Relaxed structures from a DFT study of the Ta vacancy at the 1/2⟨111⟩ screw dislocation in Ta (Im-3m)

They can include metastable forms and reference structures, such as a clean host or a free molecule. Learned potentials proposed many of the starting structures, and made any amorphous part.

The defect in the dipole's cell (Ta404), relaxed in PBEsol with the first 222 atoms held:
404
Lattice="20.1175 -20.9409 1.3583 20.1175 20.9409 -1.3583 0 0 8.5265" pbc="T T T"
Ta 20.804 17.443 -1.094
Ta 11.43 10.471 -0.601
Ta 15.443 8.143 -0.408
Ta 23.48 12.792 -0.355
Ta 19.458 5.823 -0.274
Ta 19.456 10.471 -0.34
Ta 19.46 15.12 -0.248
Ta 6.075 5.815 -0.018
Ta 15.485 -1.178 0.117
Ta 10.098 3.543 0.249
Ta 4.705 -1.177 0.336
Ta 10.095 8.146 0.263
Ta 11.452 -3.509 0.509
Ta 14.115 5.815 0.529
Ta 14.104 10.471 0.475
Ta 26.17 12.791 0.496
Ta 11.443 -8.153 0.598
Ta 18.118 8.146 0.607
Ta 22.138 10.472 0.596
Ta 18.118 12.797 0.62
Ta 8.746 1.156 0.714
Ta 4.737 3.485 0.741
Ta 22.138 15.115 0.682
Ta 18.129 3.491 0.756
Ta 7.401 -5.836 0.891
Ta 14.124 1.143 0.868
Ta 18.154 -1.172 1.024
Ta 8.749 5.826 1.104
Ta 18.168 -5.827 1.238
Ta 3.366 -3.504 1.169
Ta 7.351 -1.213 1.179
Ta 22.187 -12.796 1.279
Ta 18.167 -10.471 1.303
Ta 22.187 -8.145 1.292
Ta 14.141 -3.52 1.258
Ta 26.201 -10.47 1.424
Ta 14.135 -8.151 1.41
Ta 12.771 8.145 1.365
Ta 3.385 1.16 1.489
Ta 12.771 3.489 1.484
Ta 16.779 10.472 1.513
Ta 10.095 -5.832 1.634
Ta 10.096 -1.192 1.639
Ta 16.785 5.818 1.579
Ta 20.797 8.15 1.568
Ta 20.796 12.794 1.581
Ta 24.825 15.109 1.56
Ta 20.804 17.443 1.748
Ta 16.803 1.158 1.829
Ta 7.421 3.49 1.853
Ta 6.049 -3.521 2.023
Ta 20.845 -15.119 2.147
Ta 16.823 -3.507 2.117
Ta 12.84 -1.213 2.105
Ta 20.849 -10.471 2.239
Ta 20.847 -5.822 2.173
Ta 11.442 5.825 2.249
Ta 11.43 10.471 2.241
Ta 24.862 -12.799 2.291
Ta 16.826 -8.151 2.261
Ta 2.035 -1.172 2.281
Ta 12.789 -5.837 2.379
Ta 6.066 1.143 2.444
Ta 15.443 8.143 2.435
Ta 28.875 -10.47 2.5
Ta 19.456 10.471 2.502
Ta 23.48 12.792 2.488
Ta 11.444 1.152 2.59
Ta 15.453 3.483 2.594
Ta 19.458 5.823 2.568
Ta 19.46 15.12 2.594
Ta 8.746 -8.153 2.663
Ta 8.739 -3.509 2.764
Ta 6.075 5.815 2.825
Ta 19.502 -3.498 3.03
Ta 15.485 -1.178 2.959
Ta 23.519 -15.124 3.134
Ta 10.098 3.543 3.091
Ta 10.095 8.146 3.105
Ta 19.509 -12.793 3.16
Ta 23.526 -10.471 3.228
Ta 19.508 -8.149 3.173
Ta 15.482 -5.833 3.197
Ta 4.705 -1.177 3.178
Ta 14.104 10.471 3.317
Ta 26.17 12.791 3.339
Ta 27.534 -12.796 3.361
Ta 11.443 -8.153 3.44
Ta 11.452 -3.509 3.352
Ta 14.115 5.815 3.371
Ta 18.118 8.146 3.449
Ta 22.138 10.472 3.438
Ta 18.118 12.796 3.462
Ta 22.138 15.115 3.524
Ta 8.746 1.156 3.556
Ta 4.737 3.485 3.583
Ta 18.129 3.491 3.598
Ta 7.401 -5.836 3.733
Ta 14.124 1.143 3.71
Ta 22.175 -17.45 3.944
Ta 18.154 -1.172 3.866
Ta 8.749 5.826 3.946
Ta 3.366 -3.504 4.011
Ta 7.351 -1.213 4.021
Ta 22.187 -12.796 4.121
Ta 18.167 -10.471 4.145
Ta 22.187 -8.145 4.134
Ta 18.168 -5.827 4.08
Ta 14.141 -3.52 4.1
Ta 12.771 8.145 4.207
Ta 26.201 -10.47 4.266
Ta 14.135 -8.151 4.252
Ta 3.385 1.16 4.331
Ta 12.771 3.489 4.326
Ta 16.785 5.818 4.422
Ta 20.797 8.15 4.41
Ta 16.779 10.472 4.355
Ta 20.796 12.794 4.423
Ta 24.825 15.109 4.402
Ta 10.095 -5.832 4.476
Ta 10.096 -1.192 4.481
Ta 20.804 17.443 4.59
Ta 16.803 1.158 4.671
Ta 7.421 3.49 4.695
Ta 6.049 -3.521 4.865
Ta 12.84 -1.213 4.947
Ta 20.845 -15.119 4.989
Ta 20.846 -5.822 5.015
Ta 16.823 -3.507 4.959
Ta 24.862 -12.799 5.134
Ta 20.849 -10.471 5.081
Ta 16.826 -8.151 5.103
Ta 2.035 -1.172 5.123
Ta 11.441 5.825 5.091
Ta 11.43 10.471 5.083
Ta 12.789 -5.837 5.221
Ta 28.875 -10.47 5.342
Ta 6.066 1.143 5.286
Ta 15.443 8.143 5.277
Ta 19.456 10.471 5.344
Ta 23.48 12.792 5.33
Ta 11.444 1.152 5.432
Ta 15.453 3.483 5.436
Ta 19.458 5.823 5.41
Ta 19.46 15.12 5.436
Ta 8.746 -8.153 5.505
Ta 8.739 -3.509 5.606
Ta 6.075 5.815 5.667
Ta 15.485 -1.178 5.801
Ta 19.502 -3.498 5.872
Ta 10.098 3.543 5.934
Ta 10.094 8.146 5.947
Ta 23.519 -15.124 5.976
Ta 19.509 -12.793 6.002
Ta 19.508 -8.149 6.015
Ta 15.482 -5.833 6.039
Ta 4.705 -1.177 6.02
Ta 23.526 -10.471 6.07
Ta 27.534 -12.796 6.204
Ta 11.452 -3.509 6.194
Ta 14.115 5.815 6.213
Ta 14.104 10.471 6.159
Ta 26.17 12.791 6.181
Ta 11.443 -8.153 6.282
Ta 18.118 8.146 6.291
Ta 22.138 10.472 6.28
Ta 18.118 12.796 6.304
Ta 8.746 1.156 6.398
Ta 4.736 3.485 6.425
Ta 18.129 3.491 6.441
Ta 22.138 15.115 6.365
Ta 7.401 -5.836 6.575
Ta 14.124 1.143 6.553
Ta 18.154 -1.172 6.708
Ta 22.175 -17.45 6.786
Ta 8.749 5.826 6.788
Ta 18.168 -5.827 6.922
Ta 3.366 -3.504 6.854
Ta 14.141 -3.52 6.942
Ta 7.351 -1.213 6.863
Ta 22.187 -12.796 6.963
Ta 18.167 -10.471 6.987
Ta 22.187 -8.145 6.976
Ta 12.771 8.145 7.049
Ta 26.201 -10.47 7.108
Ta 14.135 -8.151 7.094
Ta 3.385 1.16 7.173
Ta 12.771 3.489 7.168
Ta 16.779 10.472 7.197
Ta 24.825 15.109 7.244
Ta 10.095 -5.832 7.318
Ta 10.096 -1.192 7.323
Ta 16.785 5.818 7.263
Ta 20.797 8.15 7.252
Ta 20.796 12.794 7.264
Ta 16.803 1.158 7.513
Ta 7.421 3.49 7.536
Ta 6.049 -3.521 7.707
Ta 20.845 -15.119 7.831
Ta 16.823 -3.507 7.802
Ta 12.839 -1.213 7.789
Ta 20.849 -10.471 7.924
Ta 16.826 -8.151 7.946
Ta 20.847 -5.822 7.858
Ta 11.442 5.825 7.933
Ta 24.862 -12.799 7.976
Ta 2.035 -1.172 7.965
Ta 12.789 -5.837 8.063
Ta 6.066 1.143 8.128
Ta 28.875 -10.47 8.185
Ta 8.746 -8.153 8.347
Ta 11.444 1.152 8.274
Ta 15.453 3.483 8.277
Ta 8.739 -3.509 8.448
Ta 19.502 -3.498 8.715
Ta 23.519 -15.124 8.819
Ta 19.508 -12.793 8.845
Ta 23.526 -10.471 8.913
Ta 19.508 -8.149 8.858
Ta 15.482 -5.833 8.882
Ta 27.534 -12.796 9.046
Ta 22.175 -17.45 9.629
Ta 27.52 10.466 -0.528
Ta 23.484 8.146 -0.356
Ta 15.442 12.804 -0.398
Ta 23.496 3.498 -0.187
Ta 34.243 3.49 -0.163
Ta 19.482 1.163 -0.056
Ta 27.641 1.218 -0.035
Ta 19.472 19.779 -0.024
Ta 23.522 -1.153 0.108
Ta 30.21 5.792 0.275
Ta 27.549 -3.462 0.434
Ta 36.899 -1.154 0.367
Ta 27.537 -8.139 0.538
Ta 32.792 1.227 0.549
Ta 26.176 8.146 0.497
Ta 26.188 3.488 0.683
Ta 22.142 5.824 0.673
Ta 31.554 -5.813 0.787
Ta 18.119 17.46 0.779
Ta 22.163 1.167 0.903
Ta 32.897 5.824 0.988
Ta 35.549 -3.468 1.126
Ta 26.214 -1.124 1.1
Ta 31.483 -1.112 1.067
Ta 18.163 -15.118 1.206
Ta 22.183 -3.488 1.159
Ta 28.865 8.142 1.306
Ta 14.13 -12.795 1.397
Ta 26.196 -5.809 1.377
Ta 28.882 3.437 1.407
Ta 12.771 12.801 1.374
Ta 35.555 1.183 1.492
Ta 24.825 10.469 1.482
Ta 10.095 -10.472 1.63
Ta 30.213 -8.139 1.636
Ta 24.829 5.826 1.562
Ta 16.784 15.13 1.597
Ta 30.232 -3.506 1.651
Ta 20.809 3.496 1.723
Ta 24.824 1.176 1.834
Ta 20.824 -19.778 1.898
Ta 34.228 -5.805 1.903
Ta 20.834 -1.165 1.979
Ta 31.569 3.52 2.004
Ta 16.811 -17.444 2.058
Ta 31.555 8.139 2.081
Ta 16.821 -12.796 2.248
Ta 24.861 -3.478 2.172
Ta 28.841 -1.181 2.243
Ta 34.179 -1.118 2.19
Ta 24.864 -8.14 2.31
Ta 27.515 10.469 2.314
Ta 12.786 -10.475 2.429
Ta 38.255 1.169 2.429
Ta 27.516 5.816 2.376
Ta 15.443 12.801 2.445
Ta 28.869 -5.817 2.494
Ta 23.482 8.149 2.486
Ta 23.486 3.503 2.654
Ta 34.256 3.522 2.678
Ta 19.48 1.162 2.787
Ta 27.422 1.185 2.784
Ta 19.473 19.776 2.815
Ta 32.89 -3.48 2.858
Ta 19.496 -17.447 2.981
Ta 23.511 -1.154 2.955
Ta 30.164 1.211 3.044
Ta 30.193 5.813 3.111
Ta 15.474 -15.113 3.161
Ta 23.522 -5.815 3.168
Ta 36.897 -1.149 3.2
Ta 15.478 -10.474 3.261
Ta 27.532 -3.491 3.285
Ta 26.175 8.145 3.341
Ta 27.537 -8.141 3.38
Ta 32.917 1.219 3.402
Ta 26.16 3.53 3.535
Ta 22.14 5.826 3.513
Ta 31.555 -5.815 3.631
Ta 18.127 17.454 3.622
Ta 22.155 1.171 3.75
Ta 32.898 5.831 3.846
Ta 31.521 -1.138 3.902
Ta 18.162 -15.117 4.048
Ta 22.18 -3.487 4
Ta 35.568 -3.477 3.965
Ta 26.191 -1.154 3.959
Ta 28.866 8.147 4.145
Ta 14.132 -12.791 4.239
Ta 26.194 -5.807 4.22
Ta 28.861 3.488 4.248
Ta 12.768 12.8 4.216
Ta 35.589 1.179 4.336
Ta 24.826 10.469 4.323
Ta 24.823 5.834 4.407
Ta 16.786 15.127 4.442
Ta 10.092 -10.477 4.47
Ta 30.211 -8.143 4.477
Ta 30.207 -3.518 4.49
Ta 20.804 3.499 4.567
Ta 20.824 -19.779 4.739
Ta 34.23 -5.809 4.747
Ta 24.834 1.179 4.695
Ta 20.832 -1.165 4.823
Ta 31.554 3.476 4.831
Ta 16.82 -17.437 4.902
Ta 31.558 8.148 4.923
Ta 24.854 -3.477 5.017
Ta 34.23 -1.151 5.041
Ta 16.825 -12.79 5.09
Ta 28.906 -1.113 5.073
Ta 24.862 -8.14 5.152
Ta 27.522 5.834 5.217
Ta 27.518 10.471 5.156
Ta 12.788 -10.471 5.271
Ta 28.867 -5.816 5.336
Ta 38.267 1.17 5.267
Ta 23.48 8.153 5.328
Ta 15.442 12.802 5.286
Ta 23.485 3.507 5.496
Ta 34.264 3.532 5.514
Ta 19.482 1.163 5.63
Ta 27.519 1.218 5.63
Ta 32.891 -3.495 5.691
Ta 19.472 19.776 5.659
Ta 19.5 -17.443 5.822
Ta 23.525 -1.148 5.802
Ta 15.481 -15.107 6.004
Ta 23.522 -5.813 6.013
Ta 36.911 -1.158 6.047
Ta 30.229 5.818 5.957
Ta 15.479 -10.472 6.103
Ta 27.533 -3.476 6.115
Ta 27.534 -8.141 6.222
Ta 30.224 1.213 6.179
Ta 26.173 8.151 6.181
Ta 32.99 1.191 6.255
Ta 26.166 3.516 6.368
Ta 22.143 5.826 6.358
Ta 31.553 -5.82 6.472
Ta 18.122 17.454 6.464
Ta 22.169 1.17 6.588
Ta 31.581 -1.207 6.74
Ta 32.908 5.818 6.685
Ta 22.188 -3.481 6.843
Ta 35.561 -3.479 6.813
Ta 26.237 -1.117 6.81
Ta 18.165 -15.116 6.892
Ta 28.867 8.141 6.988
Ta 14.131 -12.796 7.081
Ta 26.195 -5.806 7.065
Ta 28.847 3.538 7.074
Ta 12.769 12.802 7.058
Ta 35.597 1.174 7.192
Ta 24.827 10.468 7.166
Ta 10.096 -10.476 7.315
Ta 30.21 -8.139 7.319
Ta 30.188 -3.512 7.33
Ta 24.831 5.828 7.251
Ta 16.783 15.13 7.282
Ta 20.809 3.495 7.408
Ta 24.868 1.183 7.537
Ta 20.825 -19.78 7.582
Ta 34.227 -5.809 7.59
Ta 16.819 -17.44 7.742
Ta 20.834 -1.162 7.662
Ta 31.543 3.449 7.666
Ta 31.558 8.142 7.764
Ta 16.823 -12.793 7.932
Ta 24.873 -3.469 7.857
Ta 28.925 -1.117 7.91
Ta 34.203 -1.124 7.898
Ta 24.864 -8.138 7.995
Ta 12.791 -10.472 8.114
Ta 38.259 1.166 8.115
Ta 27.522 5.828 8.076
Ta 28.868 -5.812 8.181
Ta 32.869 -3.462 8.547
Ta 19.497 -17.446 8.666
Ta 15.477 -15.114 8.849
Ta 15.48 -10.472 8.945
Ta 23.524 -5.812 8.855

The defect in the dipole's cell (Ta404), relaxed in PBEsol with the first 222 atoms held:
404
Lattice="20.1175 -20.9409 1.3583 20.1175 20.9409 -1.3583 0 0 8.5265" pbc="T T T"
Ta 11.43 10.471 -0.601
Ta 15.443 8.143 -0.408
Ta 23.479 8.151 -0.363
Ta 23.48 12.792 -0.355
Ta 19.458 5.823 -0.274
Ta 19.456 10.471 -0.34
Ta 19.476 1.164 -0.065
Ta 6.075 5.815 -0.018
Ta 15.485 -1.178 0.117
Ta 10.098 3.543 0.249
Ta 4.705 -1.177 0.336
Ta 10.095 8.146 0.263
Ta 11.452 -3.509 0.509
Ta 14.115 5.815 0.529
Ta 14.104 10.471 0.475
Ta 26.17 12.791 0.496
Ta 11.443 -8.153 0.598
Ta 18.118 8.146 0.607
Ta 22.138 10.472 0.596
Ta 8.746 1.156 0.714
Ta 4.737 3.485 0.741
Ta 22.137 5.828 0.661
Ta 22.138 15.115 0.682
Ta 18.129 3.491 0.756
Ta 7.401 -5.836 0.891
Ta 14.124 1.143 0.868
Ta 18.154 -1.172 1.024
Ta 22.176 -3.49 1.143
Ta 8.749 5.826 1.104
Ta 18.168 -5.827 1.238
Ta 3.366 -3.504 1.169
Ta 7.351 -1.213 1.179
Ta 22.187 -12.796 1.279
Ta 22.187 -8.145 1.292
Ta 14.141 -3.52 1.258
Ta 26.201 -10.47 1.424
Ta 14.135 -8.151 1.41
Ta 12.771 8.145 1.365
Ta 12.771 3.489 1.484
Ta 16.779 10.472 1.513
Ta 24.824 10.471 1.48
Ta 10.095 -5.832 1.634
Ta 10.096 -1.192 1.639
Ta 16.785 5.818 1.579
Ta 20.797 8.15 1.568
Ta 20.796 12.794 1.581
Ta 24.825 15.109 1.56
Ta 20.803 3.499 1.711
Ta 16.803 1.158 1.829
Ta 7.421 3.49 1.853
Ta 6.049 -3.521 2.023
Ta 20.829 -1.164 1.964
Ta 16.823 -3.507 2.117
Ta 12.84 -1.213 2.105
Ta 20.849 -10.471 2.239
Ta 20.847 -5.822 2.173
Ta 11.442 5.825 2.249
Ta 11.43 10.471 2.241
Ta 24.862 -12.799 2.291
Ta 16.826 -8.151 2.261
Ta 24.862 -8.143 2.306
Ta 12.789 -5.837 2.379
Ta 6.066 1.143 2.444
Ta 15.443 8.143 2.435
Ta 28.875 -10.47 2.5
Ta 23.479 8.151 2.48
Ta 19.456 10.471 2.502
Ta 23.48 12.792 2.488
Ta 11.444 1.152 2.59
Ta 15.453 3.483 2.594
Ta 19.458 5.823 2.568
Ta 8.746 -8.153 2.663
Ta 8.739 -3.509 2.764
Ta 19.476 1.164 2.777
Ta 6.075 5.815 2.825
Ta 19.502 -3.498 3.03
Ta 15.485 -1.178 2.959
Ta 23.519 -15.124 3.134
Ta 10.098 3.543 3.091
Ta 10.095 8.146 3.105
Ta 23.526 -10.471 3.228
Ta 19.508 -8.149 3.173
Ta 15.482 -5.833 3.197
Ta 23.52 -5.817 3.162
Ta 4.705 -1.177 3.178
Ta 14.104 10.471 3.317
Ta 26.17 12.791 3.339
Ta 27.534 -12.796 3.361
Ta 11.443 -8.153 3.44
Ta 11.452 -3.509 3.352
Ta 14.115 5.815 3.371
Ta 18.118 8.146 3.449
Ta 22.138 10.472 3.438
Ta 22.137 5.828 3.503
Ta 22.138 15.115 3.524
Ta 8.746 1.156 3.556
Ta 4.737 3.485 3.583
Ta 18.129 3.491 3.598
Ta 7.401 -5.836 3.733
Ta 14.124 1.143 3.71
Ta 18.154 -1.172 3.866
Ta 8.749 5.826 3.946
Ta 3.366 -3.504 4.011
Ta 22.176 -3.49 3.985
Ta 7.351 -1.213 4.021
Ta 22.187 -12.796 4.121
Ta 22.187 -8.145 4.134
Ta 18.168 -5.827 4.08
Ta 14.141 -3.52 4.1
Ta 12.771 8.145 4.207
Ta 26.201 -10.47 4.266
Ta 14.135 -8.151 4.252
Ta 12.771 3.489 4.326
Ta 24.824 10.471 4.322
Ta 16.785 5.818 4.422
Ta 20.797 8.15 4.41
Ta 16.779 10.472 4.355
Ta 20.796 12.794 4.423
Ta 24.825 15.109 4.402
Ta 10.095 -5.832 4.476
Ta 10.096 -1.192 4.481
Ta 20.803 3.499 4.553
Ta 16.803 1.158 4.671
Ta 7.421 3.49 4.695
Ta 20.829 -1.164 4.806
Ta 6.049 -3.521 4.865
Ta 12.84 -1.213 4.947
Ta 20.846 -5.822 5.015
Ta 16.823 -3.507 4.959
Ta 24.862 -12.799 5.134
Ta 20.849 -10.471 5.081
Ta 16.826 -8.151 5.103
Ta 24.862 -8.143 5.149
Ta 11.441 5.825 5.091
Ta 11.43 10.471 5.083
Ta 12.789 -5.837 5.221
Ta 28.875 -10.47 5.342
Ta 6.066 1.143 5.286
Ta 15.443 8.143 5.277
Ta 23.479 8.151 5.322
Ta 19.456 10.471 5.344
Ta 23.48 12.792 5.33
Ta 11.444 1.152 5.432
Ta 15.453 3.483 5.436
Ta 19.458 5.823 5.41
Ta 8.746 -8.153 5.505
Ta 8.739 -3.509 5.606
Ta 19.476 1.164 5.619
Ta 6.075 5.815 5.667
Ta 15.485 -1.178 5.801
Ta 19.502 -3.498 5.872
Ta 10.098 3.543 5.934
Ta 10.094 8.146 5.947
Ta 23.519 -15.124 5.976
Ta 19.508 -8.149 6.015
Ta 15.482 -5.833 6.039
Ta 23.52 -5.817 6.004
Ta 4.705 -1.177 6.02
Ta 23.526 -10.471 6.07
Ta 27.534 -12.796 6.204
Ta 11.452 -3.509 6.194
Ta 14.115 5.815 6.213
Ta 14.104 10.471 6.159
Ta 26.17 12.791 6.181
Ta 11.443 -8.153 6.282
Ta 22.137 5.828 6.345
Ta 18.118 8.146 6.291
Ta 22.138 10.472 6.28
Ta 8.746 1.156 6.398
Ta 4.736 3.485 6.425
Ta 18.129 3.491 6.441
Ta 22.138 15.115 6.365
Ta 7.401 -5.836 6.575
Ta 14.124 1.143 6.553
Ta 18.154 -1.172 6.708
Ta 22.176 -3.49 6.827
Ta 8.749 5.826 6.788
Ta 18.168 -5.827 6.922
Ta 3.366 -3.504 6.854
Ta 14.141 -3.52 6.942
Ta 7.351 -1.213 6.863
Ta 22.187 -12.796 6.963
Ta 22.187 -8.145 6.976
Ta 12.771 8.145 7.049
Ta 26.201 -10.47 7.108
Ta 14.135 -8.151 7.094
Ta 12.771 3.489 7.168
Ta 16.779 10.472 7.197
Ta 24.824 10.471 7.163
Ta 24.825 15.109 7.244
Ta 10.095 -5.832 7.318
Ta 10.096 -1.192 7.323
Ta 16.785 5.818 7.263
Ta 20.797 8.15 7.252
Ta 20.796 12.794 7.264
Ta 20.803 3.499 7.395
Ta 16.803 1.158 7.513
Ta 7.421 3.49 7.536
Ta 20.829 -1.164 7.649
Ta 6.049 -3.521 7.707
Ta 16.823 -3.507 7.802
Ta 12.839 -1.213 7.789
Ta 20.849 -10.471 7.924
Ta 16.826 -8.151 7.946
Ta 20.847 -5.822 7.858
Ta 11.442 5.825 7.933
Ta 24.862 -12.799 7.976
Ta 24.862 -8.143 7.991
Ta 12.789 -5.837 8.063
Ta 6.066 1.143 8.128
Ta 28.875 -10.47 8.185
Ta 8.746 -8.153 8.347
Ta 11.444 1.152 8.274
Ta 15.453 3.483 8.277
Ta 8.739 -3.509 8.448
Ta 19.502 -3.498 8.715
Ta 23.519 -15.124 8.819
Ta 23.52 -5.817 8.846
Ta 23.526 -10.471 8.913
Ta 19.508 -8.149 8.858
Ta 15.482 -5.833 8.882
Ta 27.534 -12.796 9.046
Ta 20.801 17.444 -1.102
Ta 27.519 10.469 -0.529
Ta 15.441 12.805 -0.398
Ta 19.458 15.125 -0.253
Ta 23.489 3.504 -0.214
Ta 34.18 3.387 -0.038
Ta 19.463 19.781 -0.025
Ta 30.22 5.818 0.297
Ta 27.558 -3.468 0.412
Ta 36.891 -1.137 0.378
Ta 30.344 1.247 0.363
Ta 27.536 -8.138 0.532
Ta 26.174 8.147 0.493
Ta 18.117 12.8 0.618
Ta 26.18 3.514 0.65
Ta 31.558 -5.809 0.784
Ta 18.113 17.463 0.784
Ta 22.157 1.171 0.877
Ta 26.212 -1.132 1.034
Ta 32.91 5.799 1.037
Ta 35.561 -3.468 1.125
Ta 31.674 -1.062 1.096
Ta 18.151 -15.129 1.225
Ta 18.166 -10.475 1.307
Ta 28.868 8.153 1.308
Ta 14.131 -12.804 1.417
Ta 26.2 -5.805 1.368
Ta 28.873 3.504 1.421
Ta 12.77 12.801 1.372
Ta 3.382 1.161 1.484
Ta 35.444 1.179 1.474
Ta 24.825 5.832 1.549
Ta 10.097 -10.474 1.633
Ta 30.212 -8.137 1.631
Ta 30.24 -3.489 1.623
Ta 16.786 15.129 1.598
Ta 20.797 17.449 1.738
Ta 24.83 1.176 1.789
Ta 20.819 -19.781 1.896
Ta 34.232 -5.805 1.906
Ta 31.591 3.458 2.006
Ta 16.778 -17.462 2.089
Ta 20.839 -15.123 2.148
Ta 24.865 -3.478 2.146
Ta 28.929 -1.127 2.143
Ta 31.561 8.145 2.09
Ta 16.817 -12.799 2.266
Ta 2.031 -1.168 2.275
Ta 34.236 -1.154 2.283
Ta 27.517 10.471 2.313
Ta 12.789 -10.474 2.437
Ta 38.23 1.176 2.43
Ta 27.522 5.834 2.371
Ta 15.443 12.801 2.444
Ta 28.876 -5.804 2.48
Ta 23.485 3.507 2.626
Ta 19.459 15.123 2.589
Ta 27.455 1.207 2.654
Ta 34.272 3.574 2.801
Ta 19.466 19.781 2.812
Ta 32.886 -3.475 2.854
Ta 23.509 -1.159 2.915
Ta 19.482 -17.45 2.986
Ta 30.213 5.826 3.125
Ta 15.475 -15.109 3.185
Ta 19.504 -12.8 3.165
Ta 27.552 -3.473 3.247
Ta 36.894 -1.127 3.21
Ta 30.138 1.204 3.227
Ta 15.478 -10.475 3.267
Ta 26.172 8.151 3.335
Ta 27.537 -8.138 3.373
Ta 32.911 1.242 3.402
Ta 26.166 3.523 3.496
Ta 18.118 12.799 3.461
Ta 31.559 -5.821 3.625
Ta 18.127 17.457 3.628
Ta 22.156 1.171 3.72
Ta 22.169 -17.453 3.941
Ta 26.19 -1.143 3.879
Ta 31.558 -1.144 3.927
Ta 32.886 5.825 3.888
Ta 35.571 -3.477 3.986
Ta 18.154 -15.123 4.065
Ta 18.165 -10.475 4.15
Ta 26.195 -5.812 4.207
Ta 28.868 8.151 4.153
Ta 12.771 12.798 4.216
Ta 14.133 -12.8 4.263
Ta 3.38 1.16 4.324
Ta 35.549 1.184 4.336
Ta 28.85 3.531 4.271
Ta 24.824 5.833 4.39
Ta 16.785 15.131 4.438
Ta 10.093 -10.47 4.475
Ta 30.211 -8.144 4.472
Ta 30.217 -3.525 4.466
Ta 24.827 1.179 4.637
Ta 20.799 17.446 4.583
Ta 20.813 -19.778 4.739
Ta 34.233 -5.814 4.745
Ta 16.822 -17.446 4.938
Ta 31.576 3.463 4.852
Ta 31.563 8.148 4.931
Ta 20.839 -15.123 4.988
Ta 24.856 -3.48 4.989
Ta 28.868 -1.149 4.996
Ta 16.823 -12.793 5.11
Ta 2.033 -1.172 5.116
Ta 34.208 -1.113 5.106
Ta 27.517 5.839 5.217
Ta 27.518 10.47 5.155
Ta 12.789 -10.476 5.278
Ta 28.868 -5.818 5.32
Ta 38.259 1.168 5.276
Ta 15.443 12.801 5.287
Ta 19.459 15.12 5.432
Ta 27.484 1.213 5.499
Ta 23.482 3.508 5.471
Ta 34.237 3.475 5.627
Ta 32.901 -3.501 5.692
Ta 19.467 19.781 5.656
Ta 19.495 -17.444 5.831
Ta 23.506 -1.155 5.759
Ta 15.47 -15.116 6.049
Ta 19.508 -12.794 6.008
Ta 30.216 5.83 5.964
Ta 15.48 -10.472 6.11
Ta 27.536 -3.481 6.093
Ta 36.901 -1.167 6.056
Ta 30.21 1.186 6.058
Ta 27.535 -8.14 6.215
Ta 26.172 8.151 6.178
Ta 26.169 3.521 6.336
Ta 18.118 12.797 6.302
Ta 31.559 -5.825 6.464
Ta 18.123 17.456 6.469
Ta 22.159 1.171 6.562
Ta 32.954 1.162 6.55
Ta 26.203 -1.135 6.725
Ta 32.916 5.798 6.733
Ta 22.174 -17.45 6.782
Ta 35.565 -3.478 6.824
Ta 31.534 -1.22 6.757
Ta 18.162 -15.118 6.908
Ta 18.165 -10.476 6.993
Ta 28.867 8.153 6.993
Ta 14.132 -12.8 7.106
Ta 26.193 -5.808 7.05
Ta 28.864 3.506 7.11
Ta 12.77 12.8 7.058
Ta 3.381 1.159 7.168
Ta 35.651 1.166 7.163
Ta 24.826 5.831 7.234
Ta 10.096 -10.471 7.318
Ta 30.212 -8.143 7.317
Ta 30.197 -3.549 7.31
Ta 16.787 15.13 7.283
Ta 24.844 1.18 7.477
Ta 20.827 -19.778 7.578
Ta 34.23 -5.808 7.591
Ta 31.553 3.509 7.674
Ta 16.813 -17.43 7.767
Ta 20.839 -15.124 7.834
Ta 24.863 -3.475 7.832
Ta 31.561 8.132 7.775
Ta 16.816 -12.806 7.949
Ta 28.917 -1.109 7.85
Ta 2.031 -1.172 7.959
Ta 34.209 -1.096 7.951
Ta 12.79 -10.48 8.123
Ta 38.267 1.167 8.14
Ta 27.525 5.834 8.056
Ta 28.866 -5.815 8.167
Ta 27.529 1.214 8.341
Ta 32.888 -3.469 8.542
Ta 23.515 -1.155 8.597
Ta 19.487 -17.45 8.674
Ta 19.503 -12.798 8.849
Ta 15.463 -15.146 8.894
Ta 15.482 -10.476 8.952
Ta 22.167 -17.452 9.625
